Relaxed surfaces of YSnPd6 (Fm-3m)

Miller indices refer to the conventional cell with roughly a = 8.1 Å. A slab's termination, or an adsorbate's site, needn't be the most stable one. Unless it was free, the lattice is the bulk crystal's, which may come from another functional.

A (111) slab (18 Pd, 3 Sn and 3 Y atoms), relaxed in r2SCAN with the first 8 atoms held:
24
Lattice="5.719 0 0 -2.8595 4.9528 0 0 0 26.9738" pbc="T T F"
Pd 0 1.651 12.32
Sn 2.859 1.651 12.32
Pd -1.43 4.127 12.32
Pd 1.43 4.127 12.32
Pd 1.43 0.825 14.654
Pd 4.289 0.825 14.654
Y 0 3.302 14.654
Pd 2.859 3.302 14.654
Pd 1.451 0.838 7.671
Pd 4.268 0.838 7.671
Pd 2.859 3.277 7.671
Sn 0 3.302 7.781
Y 0 0 9.915
Pd 2.859 0.011 10.007
Pd 1.439 2.471 10.007
Pd 4.28 2.471 10.007
Sn 0 0 16.965
Pd 2.859 0.02 16.988
Pd 1.447 2.466 16.988
Pd 4.272 2.466 16.988
Pd 0 1.637 19.23
Pd -1.442 4.134 19.23
Pd 1.442 4.134 19.23
Y 2.859 1.651 19.451

A (311) slab (30 Pd, 5 Sn and 5 Y atoms), relaxed in r2SCAN with the first 16 atoms held:
40
Lattice="5.719 0 0 -2.8595 9.4838 0 0 0 26.2736" pbc="T T F"
Y 0 0 11.308
Pd 2.859 0 11.308
Pd -1.43 4.742 11.308
Pd 1.43 4.742 11.308
Pd 0 2.586 12.527
Sn 2.859 2.586 12.527
Pd -1.43 7.328 12.527
Pd 1.43 7.328 12.527
Pd 1.43 0.431 13.746
Pd 4.289 0.431 13.746
Y 0 5.173 13.746
Pd 2.859 5.173 13.746
Pd 1.43 3.018 14.966
Pd 4.289 3.018 14.966
Pd 0 7.76 14.966
Sn 2.859 7.76 14.966
Pd 2.859 1.633 7.818
Pd -1.395 6.475 7.838
Pd 1.395 6.475 7.838
Sn 0 1.68 7.928
Y 2.859 4.302 8.659
Pd 0 4.261 8.855
Pd -1.439 9.029 8.878
Pd 1.439 9.029 8.878
Pd 1.46 2.195 10.144
Pd 4.259 2.195 10.144
Pd 2.859 6.884 10.122
Sn 0 6.892 10.152
Pd 0 0.799 16.15
Y 2.859 0.861 16.205
Pd -1.463 5.614 16.166
Pd 1.463 5.614 16.166
Sn 0 3.42 17.38
Pd 2.859 3.543 17.453
Pd -1.443 8.175 17.457
Pd 1.443 8.175 17.457
Pd 0 5.96 18.421
Pd 1.407 1.364 18.483
Pd 4.312 1.364 18.483
Y 2.859 6.094 18.6

A (110) slab (24 Pd, 4 Sn and 4 Y atoms), relaxed in r2SCAN:
32
Lattice="5.719 0 0 0 8.0878 0 0 0 26.7379" pbc="T T F"
Pd 1.437 2.098 7.875
Pd 4.282 2.098 7.875
Y 0 8.046 8.925
Pd 2.859 4.116 9.121
Pd 2.859 0.014 9.161
Sn 0 3.999 9.257
Pd 1.408 6.079 10.443
Pd 4.311 6.079 10.443
Pd 1.419 1.972 10.574
Pd 4.3 1.972 10.574
Y 2.859 4.057 11.912
Sn 2.859 8.016 11.932
Pd 0 8.061 11.908
Pd 0 4.058 11.989
Pd 1.437 2.019 13.375
Pd 4.282 2.019 13.375
Pd 1.422 6.063 13.363
Pd 4.297 6.063 13.363
Pd 2.859 0.014 14.749
Y 0 0.013 14.826
Sn 0 3.972 14.806
Pd 2.859 4.017 14.83
Pd 1.44 6.016 16.163
Pd 4.279 6.016 16.163
Pd 1.451 2.035 16.294
Pd 4.268 2.035 16.294
Sn 2.859 8.043 17.481
Pd 0 0.072 17.617
Pd 0 4.057 17.577
Y 2.859 4.002 17.813
Pd 1.422 6.142 18.863
Pd 4.297 6.142 18.863

A (100) slab (18 Pd, 3 Sn and 3 Y atoms), relaxed in r2SCAN with the first 8 atoms held:
24
Lattice="5.719 0 0 0 5.719 0 0 0 25.4098" pbc="T T F"
Y 0 0 11.694
Pd 2.859 0 11.694
Pd 0 2.859 11.694
Sn 2.859 2.859 11.694
Pd 1.43 1.43 13.716
Pd 4.289 1.43 13.716
Pd 1.43 4.289 13.716
Pd 4.289 4.289 13.716
Y 2.859 2.859 7.551
Pd 2.859 0 7.736
Pd 0 2.859 7.736
Sn 0 0 7.752
Pd 1.455 1.455 9.657
Pd 4.264 1.455 9.657
Pd 1.455 4.264 9.657
Pd 4.264 4.264 9.657
Pd 2.859 0 15.714
Pd 0 2.859 15.714
Sn 0 0 15.768
Y 2.859 2.859 15.816
Pd 1.403 1.403 17.687
Pd 4.316 1.403 17.687
Pd 1.403 4.316 17.687
Pd 4.316 4.316 17.687

A (221) slab (48 Pd, 8 Sn and 8 Y atoms), relaxed in r2SCAN with the first 20 atoms held:
64
Lattice="5.719 0 0 0 17.1569 0 0 0 26.0838" pbc="T T F"
Pd 1.43 7.149 11.694
Pd 4.289 7.149 11.694
Pd 1.43 15.727 11.694
Pd 4.289 15.727 11.694
Pd 0 0.953 12.368
Sn 2.859 0.953 12.368
Y 0 9.532 12.368
Pd 2.859 9.532 12.368
Pd 1.43 3.336 13.042
Pd 4.289 3.336 13.042
Pd 1.43 11.915 13.042
Pd 4.289 11.915 13.042
Sn 0 5.719 13.716
Pd 2.859 5.719 13.716
Pd 0 14.297 13.716
Y 2.859 14.297 13.716
Pd 1.43 8.102 14.39
Pd 4.289 8.102 14.39
Pd 1.43 16.68 14.39
Pd 4.289 16.68 14.39
Pd 1.447 1.633 7.794
Pd 4.272 1.633 7.794
Pd 2.859 3.91 8.36
Y 2.859 12.398 8.361
Sn 0 3.866 8.501
Pd 0 12.435 8.534
Pd 1.407 6.235 9.025
Pd 4.312 6.235 9.025
Pd 1.448 14.72 9.075
Pd 4.271 14.72 9.075
Y 0 17.132 9.501
Pd 2.859 17.133 9.643
Sn 2.859 8.516 9.748
Pd 0 8.564 9.674
Pd 1.458 10.875 10.271
Pd 4.261 10.875 10.271
Pd 1.434 2.356 10.409
Pd 4.285 2.356 10.409
Y 2.859 4.786 10.968
Pd 2.859 13.274 11.012
Pd 0 4.781 11.068
Sn 0 13.334 11.078
Pd 2.859 1.891 14.973
Sn 2.859 10.484 15.04
Y 0 1.891 15.114
Pd 0 10.5 15.062
Pd 1.416 12.846 15.713
Pd 4.303 12.846 15.713
Pd 1.438 4.342 15.753
Pd 4.281 4.342 15.753
Pd 0 6.69 16.329
Sn 0 15.254 16.398
Pd 2.859 15.294 16.401
Y 2.859 6.677 16.567
Pd 1.434 9.089 16.998
Pd 4.285 9.089 16.998
Pd 1.44 0.441 17.059
Pd 4.279 0.441 17.059
Sn 2.859 2.748 17.492
Pd 0 2.881 17.666
Pd 2.859 11.414 17.652
Y 0 11.44 17.879
Pd 1.434 13.797 18.247
Pd 4.285 13.797 18.247

A (211) slab (42 Pd, 7 Sn and 7 Y atoms), relaxed in r2SCAN with the first 20 atoms held:
56
Lattice="5.719 0 0 0 14.0086 0 0 0 26.8565" pbc="T T F"
Y 0 0 11.777
Pd 2.859 0 11.777
Sn 0 7.004 11.777
Pd 2.859 7.004 11.777
Pd 1.43 4.67 12.603
Pd 4.289 4.67 12.603
Pd 1.43 11.674 12.603
Pd 4.289 11.674 12.603
Pd 0 2.335 13.428
Sn 2.859 2.335 13.428
Pd 0 9.339 13.428
Y 2.859 9.339 13.428
Pd 1.43 0 14.254
Pd 4.289 0 14.254
Pd 1.43 7.004 14.254
Pd 4.289 7.004 14.254
Y 0 4.67 15.079
Pd 2.859 4.67 15.079
Sn 0 11.674 15.079
Pd 2.859 11.674 15.079
Pd 1.389 4.57 7.801
Pd 4.33 4.57 7.801
Y 0 9.304 8.497
Sn 0 2.341 8.638
Pd 2.859 2.266 8.559
Pd 2.859 9.387 8.688
Pd 1.415 7.039 9.249
Pd 4.304 7.039 9.249
Pd 1.428 13.999 9.329
Pd 4.291 13.999 9.329
Y 2.859 4.678 10.099
Pd 0 11.634 10.07
Sn 2.859 11.734 10.113
Pd 0 4.736 10.187
Pd 1.435 2.333 10.991
Pd 4.284 2.333 10.991
Pd 1.396 9.334 10.966
Pd 4.323 9.334 10.966
Pd 1.456 2.296 15.842
Pd 4.263 2.296 15.842
Pd 1.414 9.326 15.897
Pd 4.305 9.326 15.897
Pd 0 0.003 16.743
Pd 0 7.015 16.698
Sn 2.859 7.024 16.682
Y 2.859 13.994 16.957
Pd 1.42 4.704 17.549
Pd 4.299 4.704 17.549
Pd 1.401 11.646 17.465
Pd 4.318 11.646 17.465
Sn 0 2.419 18.108
Pd 2.859 2.461 18.222
Pd 2.859 9.367 18.287
Y 0 9.352 18.507
Pd 1.452 7.068 19.028
Pd 4.267 7.068 19.028

A (211) slab (42 Pd, 7 Sn and 7 Y atoms), relaxed in r2SCAN with the first 24 atoms held:
56
Lattice="5.719 0 0 0 14.0086 0 0 0 26.031" pbc="T T F"
Y 0 0 10.952
Pd 2.859 0 10.952
Sn 0 7.004 10.952
Pd 2.859 7.004 10.952
Pd 1.43 4.67 11.777
Pd 4.289 4.67 11.777
Pd 1.43 11.674 11.777
Pd 4.289 11.674 11.777
Pd 0 2.335 12.603
Sn 2.859 2.335 12.603
Pd 0 9.339 12.603
Y 2.859 9.339 12.603
Pd 1.43 0 13.428
Pd 4.289 0 13.428
Pd 1.43 7.004 13.428
Pd 4.289 7.004 13.428
Y 0 4.67 14.254
Pd 2.859 4.67 14.254
Sn 0 11.674 14.254
Pd 2.859 11.674 14.254
Pd 1.43 2.335 15.079
Pd 4.289 2.335 15.079
Pd 1.43 9.339 15.079
Pd 4.289 9.339 15.079
Y 0 9.391 7.663
Pd 2.859 2.166 7.825
Pd 2.859 9.324 7.848
Sn 0 2.205 7.924
Pd 1.389 7.052 8.543
Pd 4.33 7.052 8.543
Pd 1.429 13.912 8.519
Pd 4.29 13.912 8.519
Y 2.859 4.681 9.077
Pd 0 11.633 9.246
Pd 0 4.667 9.288
Sn 2.859 11.661 9.305
Pd 1.396 9.367 10.144
Pd 4.323 9.367 10.144
Pd 1.456 2.372 10.187
Pd 4.263 2.372 10.187
Pd 0 13.95 15.847
Pd 0 7.012 15.867
Sn 2.859 6.956 15.861
Y 2.859 14.002 15.94
Pd 1.422 11.65 16.732
Pd 4.296 11.65 16.732
Pd 1.421 4.634 16.753
Pd 4.298 4.634 16.753
Sn 0 2.308 17.426
Pd 2.859 2.374 17.514
Pd 2.859 9.328 17.455
Y 0 9.383 17.666
Pd 1.384 0.073 18.238
Pd 4.335 0.073 18.238
Pd 1.441 7.043 18.184
Pd 4.278 7.043 18.184
